Relaxed crystal structures

Li2FeN (P6/mmm), relaxed in PBE:
{"group": "P6/mmm", "cell": {"a": 3.704, "c": 3.61}, "sites": [["Li", "2c", "1/3", "2/3", 0], ["Fe", "1b", 0, 0, 0.5], ["N", "1a", 0, 0, 0]]}

MnRh2N (I4/mmm), relaxed in PBE:
{"group": "I4/mmm", "cell": {"a": 2.795, "c": 12}, "sites": [["Mn", "2a", 0, 0, 0], ["N", "2b", 0, 0, 0.5], ["Rh", "4e", 0, 0, 0.3266]]}

MnPd2N (I4/mmm), relaxed in PBE:
{"group": "I4/mmm", "cell": {"a": 2.806, "c": 12.663}, "sites": [["Mn", "2a", 0, 0, 0], ["N", "2b", 0, 0, 0.5], ["Pd", "4e", 0, 0, 0.3303]]}

MnPt2N (I4/mmm), relaxed in PBE:
{"group": "I4/mmm", "cell": {"a": 2.802, "c": 12.884}, "sites": [["Mn", "2a", 0, 0, 0], ["N", "2b", 0, 0, 0.5], ["Pt", "4e", 0, 0, 0.3304]]}
